Relaxed structures: R-3m PdCoO2(0001) on Pnma TiSi(110)

11 cells of PdCoO2(0001) on 2 of TiSi(110), with [41-50] along [1-10]; the film is strained by +1.9% and −3.6% in the plane and +0.6% along its normal. The learned potential PET-MAD placed the film on the substrate, for up to three pairs of terminations. DFT then relaxed up to 6 Å on each side of the interface, with the rest of the substrate held and the rest of the film rigid, and the same atoms of each slab alone.

The interface (22 Co, 44 O, 22 Pd, 32 Si and 32 Ti atoms), relaxed in r2SCAN+rVV10:
152
Lattice="0 7.4433 0 -9.9762 0 0 0 0 38.4" pbc="T T F"
Ti -8.03 5.649 7.623
Ti -3.042 5.649 7.623
Si -5.536 4.837 7.694
Si -0.548 4.837 7.694
Si -8.194 0.673 7.918
Si -3.206 0.673 7.918
Ti -5.611 7.326 8.572
Ti -0.623 7.326 8.572
Ti -9.339 2.788 8.999
Ti -4.351 2.788 8.999
Si -6.794 2.088 9.169
Si -1.806 2.088 9.169
Si -9.294 5.229 9.682
Si -4.306 5.229 9.682
Ti -6.86 4.489 10.056
Ti -1.872 4.489 10.056
Ti -8.126 7.371 10.501
Ti -3.138 7.371 10.501
Si -5.734 6.614 10.964
Si -0.746 6.614 10.964
Si -8.173 2.362 11.197
Si -3.185 2.362 11.197
Ti -5.622 1.622 11.602
Ti -0.634 1.622 11.602
Ti -9.341 4.475 12.108
Ti -4.353 4.475 12.108
Si -6.762 3.738 12.505
Si -1.774 3.738 12.505
Si -9.254 6.939 12.775
Si -4.266 6.939 12.775
Ti -6.843 6.191 13.192
Ti -1.855 6.191 13.192
Ti -8.121 1.627 13.662
Ti -3.133 1.627 13.662
Si -5.701 0.858 14.102
Si -0.72 0.871 14.099
Si -8.207 4.084 14.35
Si -3.191 4.112 14.359
Ti -0.628 3.347 14.744
Ti -5.613 3.352 14.73
Ti -9.372 6.213 15.244
Ti -4.341 6.206 15.295
Si -6.808 5.482 15.618
Si -1.791 5.468 15.751
Si -4.223 1.207 15.932
Si -9.247 1.221 15.95
Ti -6.844 0.448 16.485
Ti -1.831 0.489 16.463
Ti -8.082 3.355 16.78
Ti -3.125 3.37 16.772
Si -5.627 2.627 17.13
Si -0.664 2.711 17.169
Si -8.254 5.824 17.516
Ti -5.648 5.055 17.748
Si -3.212 5.77 17.736
Ti -0.684 5.146 18.213
Ti -4.431 0.577 18.416
Ti -9.376 0.562 18.471
Si -6.868 6.994 19.034
Si -1.912 7.319 19.036
Si -9.304 2.989 19.102
Si -4.364 3.22 19.141
Ti -6.793 2.123 19.178
Ti -1.947 2.431 19.248
Pd -7.681 4.645 19.521
Pd -4.519 5.71 20.09
Pd -8.779 6.723 20.747
Pd -3.439 0.844 20.863
Pd -0.227 3.969 20.93
Pd -1.712 6.082 20.906
Pd -6.072 0.381 20.973
Pd -0.799 1.172 20.97
Pd -8.294 1.989 21.035
Pd -5.776 3.365 21.071
Pd -3.022 3.605 21.056
O -6.288 0.045 23.04
O -3.583 0.712 23.015
O -9.944 4.077 23.03
O -7.198 4.738 23.021
O -4.485 5.429 23.024
O -1.781 6.094 23.035
O -9.024 6.777 22.996
O -0.858 1.366 23.056
O -8.107 2.054 23.081
O -5.406 2.734 23.074
O -2.672 3.412 23.091
Co -2.052 0.249 24.006
Co -9.299 0.915 24.02
Co -6.576 1.607 24.038
Co -3.861 2.282 24.025
Co -1.135 2.96 24.029
Co -8.385 3.652 24.007
Co -5.678 4.33 24.016
Co -2.965 4.997 24.025
Co -0.234 5.668 23.997
Co -7.489 6.333 23.975
Co -4.765 7.012 23.996
O -7.765 0.473 24.983
O -5.04 1.158 24.988
O -2.325 1.833 24.987
O -9.578 2.511 24.988
O -6.866 3.203 24.994
O -4.141 3.873 24.996
O -1.412 4.55 24.99
O -8.67 5.235 24.968
O -5.957 5.913 24.975
O -3.237 6.583 24.981
O -0.515 7.245 24.978
Pd -7.777 0.485 26.975
Pd -5.056 1.162 26.975
Pd -2.335 1.839 26.975
Pd -9.591 2.515 26.975
Pd -6.87 3.192 26.975
Pd -4.149 3.869 26.975
Pd -1.428 4.545 26.975
Pd -8.684 5.222 26.975
Pd -5.963 5.899 26.975
Pd -3.242 6.575 26.975
Pd -0.521 7.252 26.975
O -7.787 0.485 28.938
O -5.066 1.162 28.938
O -2.346 1.839 28.938
O -9.601 2.515 28.938
O -6.88 3.192 28.938
O -4.16 3.869 28.938
O -1.439 4.545 28.938
O -8.694 5.222 28.938
O -5.973 5.899 28.938
O -3.253 6.575 28.938
O -0.532 7.252 28.938
Co -6.251 0.044 29.937
Co -3.53 0.721 29.937
Co -0.809 1.398 29.937
Co -8.065 2.074 29.937
Co -5.344 2.751 29.937
Co -2.623 3.428 29.937
Co -9.878 4.104 29.937
Co -7.158 4.781 29.937
Co -4.437 5.458 29.937
Co -1.716 6.134 29.937
Co -8.972 6.811 29.937
O -2.002 0.275 30.816
O -9.257 0.952 30.816
O -6.536 1.628 30.816
O -3.816 2.305 30.816
O -1.095 2.982 30.816
O -8.35 3.658 30.816
O -5.63 4.335 30.816
O -2.909 5.012 30.816
O -0.188 5.688 30.816
O -7.443 6.365 30.816
O -4.723 7.042 30.816

The strained slab of R-3m PdCoO2(0001) alone (22 Co, 44 O and 22 Pd atoms), relaxed in r2SCAN+rVV10:
88
Lattice="0 7.4433 0 -9.9762 0 0 0 0 23.04" pbc="T T F"
Pd -6.287 0.033 6.602
Pd -3.566 0.709 6.602
Pd -0.845 1.386 6.602
Pd -8.1 2.063 6.602
Pd -5.38 2.739 6.602
Pd -2.659 3.416 6.602
Pd -9.914 4.093 6.602
Pd -7.194 4.769 6.602
Pd -4.473 5.446 6.602
Pd -1.752 6.123 6.602
Pd -9.007 6.799 6.602
O -6.328 0.013 8.648
O -3.607 0.689 8.648
O -0.886 1.366 8.648
O -8.142 2.042 8.648
O -5.421 2.719 8.648
O -2.7 3.396 8.648
O -9.956 4.073 8.648
O -7.235 4.749 8.648
O -4.514 5.426 8.648
O -1.793 6.103 8.648
O -9.049 6.779 8.648
Co -2.072 0.246 9.617
Co -9.327 0.922 9.617
Co -6.607 1.599 9.617
Co -3.886 2.276 9.617
Co -1.165 2.953 9.617
Co -8.42 3.629 9.617
Co -5.7 4.306 9.617
Co -2.979 4.982 9.617
Co -0.258 5.659 9.617
Co -7.513 6.336 9.617
Co -4.793 7.012 9.617
O -7.792 0.48 10.591
O -5.071 1.157 10.591
O -2.35 1.833 10.591
O -9.606 2.51 10.591
O -6.885 3.187 10.591
O -4.164 3.863 10.591
O -1.444 4.54 10.591
O -8.699 5.217 10.591
O -5.978 5.893 10.591
O -3.257 6.57 10.591
O -0.537 7.247 10.591
Pd -7.801 0.478 12.591
Pd -5.08 1.155 12.591
Pd -2.359 1.832 12.591
Pd -9.615 2.509 12.591
Pd -6.894 3.185 12.591
Pd -4.173 3.862 12.591
Pd -1.452 4.538 12.591
Pd -8.708 5.215 12.591
Pd -5.987 5.892 12.591
Pd -3.266 6.569 12.591
Pd -0.545 7.245 12.591
O -7.811 0.479 14.555
O -5.091 1.155 14.555
O -2.37 1.832 14.555
O -9.625 2.509 14.555
O -6.905 3.185 14.555
O -4.184 3.862 14.555
O -1.463 4.539 14.555
O -8.719 5.215 14.555
O -5.998 5.892 14.555
O -3.277 6.569 14.555
O -0.556 7.245 14.555
Co -6.275 0.037 15.553
Co -3.554 0.714 15.553
Co -0.833 1.391 15.553
Co -8.089 2.067 15.553
Co -5.368 2.744 15.553
Co -2.647 3.421 15.553
Co -9.903 4.098 15.553
Co -7.182 4.774 15.553
Co -4.461 5.451 15.553
Co -1.74 6.127 15.553
Co -8.996 6.804 15.553
O -2.026 0.268 16.433
O -9.281 0.945 16.433
O -6.561 1.622 16.433
O -3.84 2.298 16.433
O -1.119 2.975 16.433
O -8.374 3.652 16.433
O -5.654 4.328 16.433
O -2.933 5.005 16.433
O -0.212 5.681 16.433
O -7.468 6.358 16.433
O -4.747 7.035 16.433

The interface (22 Co, 44 O, 22 Pd, 32 Si and 32 Ti atoms), relaxed in r2SCAN+rVV10:
152
Lattice="0 7.4433 0 -9.9762 0 0 0 0 38.4" pbc="T T F"
Si -8.141 0.611 7.435
Si -3.153 0.611 7.435
Ti -5.627 0.014 8.052
Ti -0.639 0.014 8.052
Si -6.843 2.145 8.636
Si -1.855 2.145 8.636
Ti -9.374 2.746 8.553
Ti -4.386 2.746 8.553
Si -9.343 5.261 8.906
Si -4.355 5.261 8.906
Ti -6.884 4.509 9.564
Ti -1.896 4.509 9.564
Ti -8.123 7.362 9.963
Ti -3.135 7.362 9.963
Si -5.708 6.593 10.382
Si -0.72 6.593 10.382
Si -8.161 2.371 10.687
Si -3.172 2.371 10.687
Ti -5.616 1.622 11.06
Ti -0.628 1.622 11.06
Ti -9.331 4.509 11.502
Ti -4.343 4.509 11.502
Si -6.744 3.751 11.968
Si -1.756 3.751 11.968
Si -9.251 6.955 12.235
Si -4.263 6.955 12.235
Ti -6.847 6.202 12.655
Ti -1.859 6.202 12.655
Ti -8.121 1.627 13.107
Ti -3.133 1.627 13.107
Si -5.71 0.879 13.524
Si -0.722 0.879 13.524
Si -8.204 4.101 13.803
Si -3.216 4.101 13.803
Ti -5.627 3.353 14.22
Ti -0.639 3.353 14.22
Ti -9.348 6.235 14.655
Ti -4.364 6.238 14.658
Si -6.774 5.501 15.045
Si -1.783 5.499 15.043
Si -4.249 1.237 15.441
Si -9.236 1.254 15.391
Ti -6.814 0.52 15.889
Ti -1.812 0.513 15.867
Ti -8.092 3.385 16.319
Ti -3.104 3.39 16.324
Si -5.636 2.637 16.733
Si -0.656 2.618 16.735
Si -8.153 5.902 16.876
Si -3.167 5.936 16.871
Ti -5.596 5.137 17.179
Ti -0.597 5.106 17.174
Ti -9.331 0.467 17.834
Ti -4.33 0.472 18.005
Si -6.814 7.198 18.535
Si -1.775 7.177 18.494
Si -4.344 2.902 18.81
Ti -6.85 2.308 18.92
Ti -1.897 2.316 18.95
Si -9.312 2.827 18.861
Ti -3.171 5.081 19.146
Ti -8.164 5.071 19.191
Si -0.73 4.966 19.562
Si -5.627 5.161 19.559
Pd -8.575 0.263 20.332
Pd -5.923 0.828 20.843
Pd -3.248 1.488 20.905
Pd -1.411 6.984 20.865
Pd -0.342 2.229 21.015
Pd -7.743 3.059 21.087
Pd -4.998 3.49 21.066
Pd -4.124 6.25 21.104
Pd -2.193 4.127 21.214
Pd -6.867 5.71 21.317
Pd -9.479 5.097 21.372
O -8.622 0.166 23.223
O -5.92 0.847 23.164
O -3.189 1.525 23.16
O -0.464 2.199 23.194
O -7.725 2.892 23.231
O -4.998 3.559 23.223
O -4.087 6.261 23.233
O -1.365 6.938 23.184
O -2.282 4.224 23.27
O -6.827 5.594 23.344
O -9.512 4.919 23.367
Co -4.375 0.412 24.165
Co -1.659 1.079 24.156
Co -8.909 1.749 24.179
Co -6.186 2.429 24.178
Co -3.47 3.1 24.19
Co -0.747 3.775 24.233
Co -5.265 5.143 24.227
Co -2.554 5.829 24.199
Co -9.813 6.522 24.223
Co -7.101 7.194 24.212
Co -7.991 4.46 24.278
O -0.133 0.662 25.163
O -7.373 1.334 25.167
O -4.654 1.985 25.155
O -1.941 2.649 25.165
O -9.191 3.322 25.191
O -6.438 4.002 25.19
O -3.731 4.692 25.178
O -1.033 5.381 25.189
O -8.28 6.076 25.207
O -5.545 6.746 25.177
O -2.84 7.417 25.155
Pd -0.126 0.64 27.168
Pd -7.381 1.316 27.168
Pd -4.66 1.993 27.168
Pd -1.939 2.67 27.168
Pd -9.195 3.346 27.168
Pd -6.474 4.023 27.168
Pd -3.753 4.7 27.168
Pd -1.032 5.376 27.168
Pd -8.288 6.053 27.168
Pd -5.567 6.73 27.168
Pd -2.846 7.406 27.168
O -0.136 0.64 29.131
O -7.392 1.316 29.131
O -4.671 1.993 29.131
O -1.95 2.67 29.131
O -9.206 3.346 29.131
O -6.485 4.023 29.131
O -3.764 4.7 29.131
O -1.043 5.376 29.131
O -8.299 6.053 29.131
O -5.578 6.73 29.131
O -2.857 7.406 29.131
Co -8.576 0.199 30.13
Co -5.855 0.875 30.13
Co -3.134 1.552 30.13
Co -0.413 2.229 30.13
Co -7.669 2.905 30.13
Co -4.948 3.582 30.13
Co -2.227 4.259 30.13
Co -9.483 4.935 30.13
Co -6.762 5.612 30.13
Co -4.041 6.289 30.13
Co -1.32 6.965 30.13
O -4.327 0.429 31.009
O -1.606 1.106 31.009
O -8.862 1.783 31.009
O -6.141 2.459 31.009
O -3.42 3.136 31.009
O -0.699 3.813 31.009
O -7.955 4.489 31.009
O -5.234 5.166 31.009
O -2.513 5.843 31.009
O -9.768 6.519 31.009
O -7.048 7.196 31.009

The interface (22 Co, 44 O, 22 Pd, 32 Si and 32 Ti atoms), relaxed in r2SCAN+rVV10:
152
Lattice="0 7.4433 0 -9.9762 0 0 0 0 38.4" pbc="T T F"
Si -8.141 0.611 7.447
Si -3.153 0.611 7.447
Ti -5.627 0.014 8.064
Ti -0.639 0.014 8.064
Si -6.843 2.145 8.647
Si -1.855 2.145 8.647
Ti -9.374 2.746 8.564
Ti -4.386 2.746 8.564
Si -9.343 5.261 8.918
Si -4.355 5.261 8.918
Ti -6.884 4.509 9.576
Ti -1.896 4.509 9.576
Ti -8.123 7.362 9.975
Ti -3.135 7.362 9.975
Si -5.708 6.593 10.394
Si -0.72 6.593 10.394
Si -8.161 2.371 10.698
Si -3.172 2.371 10.698
Ti -5.616 1.622 11.072
Ti -0.628 1.622 11.072
Ti -9.331 4.509 11.514
Ti -4.343 4.509 11.514
Si -6.744 3.751 11.98
Si -1.756 3.751 11.98
Si -9.251 6.955 12.246
Si -4.263 6.955 12.246
Ti -6.847 6.202 12.667
Ti -1.859 6.202 12.667
Ti -8.121 1.627 13.119
Ti -3.133 1.627 13.119
Si -5.71 0.879 13.536
Si -0.722 0.879 13.536
Si -8.204 4.101 13.815
Si -3.216 4.101 13.815
Ti -5.627 3.353 14.232
Ti -0.639 3.353 14.232
Ti -9.351 6.244 14.695
Ti -4.363 6.244 14.708
Si -6.773 5.478 15.119
Si -1.788 5.482 15.134
Si -9.286 1.29 15.388
Si -4.301 1.294 15.396
Ti -1.887 0.527 15.734
Ti -6.864 0.513 15.798
Ti -8.16 3.412 16.283
Ti -3.178 3.426 16.289
Si -5.763 2.641 16.773
Si -0.77 2.646 16.794
Si -8.216 5.896 16.953
Si -3.236 5.922 16.986
Ti -5.643 5.131 17.418
Ti -0.684 5.165 17.439
Ti -9.339 0.586 17.806
Ti -4.44 0.587 17.831
Si -1.982 0.155 18.189
Si -6.869 7.261 18.352
Si -9.293 3.038 18.616
Si -4.264 3.008 18.597
Ti -6.83 2.234 19.315
Ti -8.345 5.256 19.427
Ti -1.815 2.517 19.546
Ti -3.104 5.259 19.456
Si -0.501 6.638 19.582
Si -5.68 4.74 19.811
O -5.796 1.109 21.035
O -2.127 4.378 21.016
O -6.624 5.639 20.992
O -3.856 6.388 21.018
O -2.951 1.735 21.075
O -0.393 2.343 21.136
O -7.51 3.023 21.123
O -4.905 3.855 21.119
O -1.111 7.039 21.116
O -8.451 0.321 21.205
O -9.312 5.075 21.152
Co -5.448 6.905 22.046
Co -2.729 0.106 22.087
Co -4.573 2.144 22.078
Co -9.107 3.455 22.14
Co 0 0.779 22.163
Co -7.276 1.44 22.158
Co -1.858 2.801 22.193
Co -6.399 4.146 22.246
Co -3.648 4.861 22.164
Co -0.905 5.477 22.174
Co -8.167 6.195 22.194
O -4.268 0.564 23.013
O -1.576 1.211 23.109
O -8.824 1.892 23.12
O -6.063 2.562 23.122
O -3.413 3.261 23.107
O -0.647 3.911 23.123
O -7.939 4.565 23.142
O -5.181 5.349 23.1
O -2.444 5.965 23.087
O -9.692 6.627 23.132
O -6.944 7.303 23.091
Pd -4.257 0.562 25.081
Pd -1.555 1.228 25.114
Pd -8.806 1.901 25.12
Pd -6.063 2.582 25.12
Pd -3.372 3.267 25.114
Pd -0.636 3.934 25.124
Pd -7.902 4.59 25.13
Pd -5.165 5.319 25.111
Pd -2.441 5.972 25.108
Pd -9.688 6.642 25.125
Pd -6.963 7.321 25.11
O -4.25 0.561 27.108
O -1.529 1.238 27.108
O -8.785 1.914 27.108
O -6.064 2.591 27.108
O -3.343 3.268 27.108
O -0.622 3.944 27.108
O -7.878 4.621 27.108
O -5.157 5.297 27.108
O -2.436 5.974 27.108
O -9.691 6.651 27.108
O -6.971 7.327 27.108
Co -8.507 0.326 28.075
Co -5.786 1.003 28.075
Co -3.065 1.679 28.075
Co -0.345 2.356 28.075
Co -7.6 3.033 28.075
Co -4.879 3.709 28.075
Co -2.159 4.386 28.075
Co -9.414 5.063 28.075
Co -6.693 5.739 28.075
Co -3.972 6.416 28.075
Co -1.252 7.093 28.075
O -2.787 0.092 29.024
O -0.066 0.769 29.024
O -7.322 1.446 29.024
O -4.601 2.122 29.024
O -1.88 2.799 29.024
O -9.135 3.476 29.024
O -6.415 4.152 29.024
O -3.694 4.829 29.024
O -0.973 5.506 29.024
O -8.228 6.182 29.024
O -5.508 6.859 29.024
Pd -2.789 0.086 31.095
Pd -0.068 0.762 31.095
Pd -7.324 1.439 31.095
Pd -4.603 2.116 31.095
Pd -1.882 2.792 31.095
Pd -9.138 3.469 31.095
Pd -6.417 4.146 31.095
Pd -3.696 4.822 31.095
Pd -0.975 5.499 31.095
Pd -8.231 6.176 31.095
Pd -5.51 6.852 31.095

The strained slab of R-3m PdCoO2(0001) alone (22 Co, 44 O and 22 Pd atoms), relaxed in r2SCAN+rVV10:
88
Lattice="0 7.4433 0 -9.9762 0 0 0 0 23.04" pbc="T T F"
O -8.569 0.406 6.581
O -5.848 1.082 6.581
O -3.127 1.759 6.581
O -0.406 2.435 6.581
O -7.662 3.112 6.581
O -4.941 3.789 6.581
O -2.22 4.466 6.581
O -9.475 5.142 6.581
O -6.754 5.819 6.581
O -4.034 6.495 6.581
O -1.313 7.172 6.581
Co -2.842 0.175 7.472
Co -0.121 0.852 7.472
Co -7.376 1.529 7.472
Co -4.655 2.205 7.472
Co -1.935 2.882 7.472
Co -9.19 3.558 7.472
Co -6.47 4.235 7.472
Co -3.749 4.912 7.472
Co -1.028 5.589 7.472
Co -8.283 6.265 7.472
Co -5.562 6.942 7.472
O -4.379 0.617 8.47
O -1.659 1.294 8.47
O -8.914 1.97 8.47
O -6.193 2.647 8.47
O -3.472 3.324 8.47
O -0.752 4.001 8.47
O -8.007 4.677 8.47
O -5.286 5.354 8.47
O -2.565 6.03 8.47
O -9.821 6.707 8.47
O -7.1 7.384 8.47
Pd -4.369 0.62 10.445
Pd -1.648 1.296 10.445
Pd -8.903 1.973 10.445
Pd -6.182 2.65 10.445
Pd -3.462 3.326 10.445
Pd -0.741 4.003 10.445
Pd -7.996 4.679 10.445
Pd -5.275 5.356 10.445
Pd -2.555 6.033 10.445
Pd -9.81 6.71 10.445
Pd -7.089 7.386 10.445
O -4.36 0.621 12.445
O -1.64 1.297 12.445
O -8.895 1.974 12.445
O -6.174 2.651 12.445
O -3.454 3.328 12.445
O -0.733 4.004 12.445
O -7.988 4.681 12.445
O -5.267 5.357 12.445
O -2.547 6.034 12.445
O -9.802 6.711 12.445
O -7.081 7.388 12.445
Co -8.617 0.386 13.413
Co -5.897 1.063 13.413
Co -3.176 1.74 13.413
Co -0.455 2.416 13.413
Co -7.71 3.093 13.413
Co -4.99 3.769 13.413
Co -2.269 4.446 13.413
Co -9.524 5.123 13.413
Co -6.803 5.799 13.413
Co -4.083 6.476 13.413
Co -1.362 7.153 13.413
O -2.897 0.152 14.362
O -0.177 0.829 14.362
O -7.432 1.506 14.362
O -4.711 2.182 14.362
O -1.99 2.859 14.362
O -9.246 3.536 14.362
O -6.525 4.212 14.362
O -3.804 4.889 14.362
O -1.083 5.566 14.362
O -8.339 6.242 14.362
O -5.618 6.919 14.362
Pd -2.9 0.146 16.433
Pd -0.179 0.822 16.433
Pd -7.434 1.499 16.433
Pd -4.713 2.176 16.433
Pd -1.993 2.852 16.433
Pd -9.248 3.529 16.433
Pd -6.527 4.206 16.433
Pd -3.807 4.882 16.433
Pd -1.086 5.559 16.433
Pd -8.341 6.236 16.433
Pd -5.62 6.912 16.433
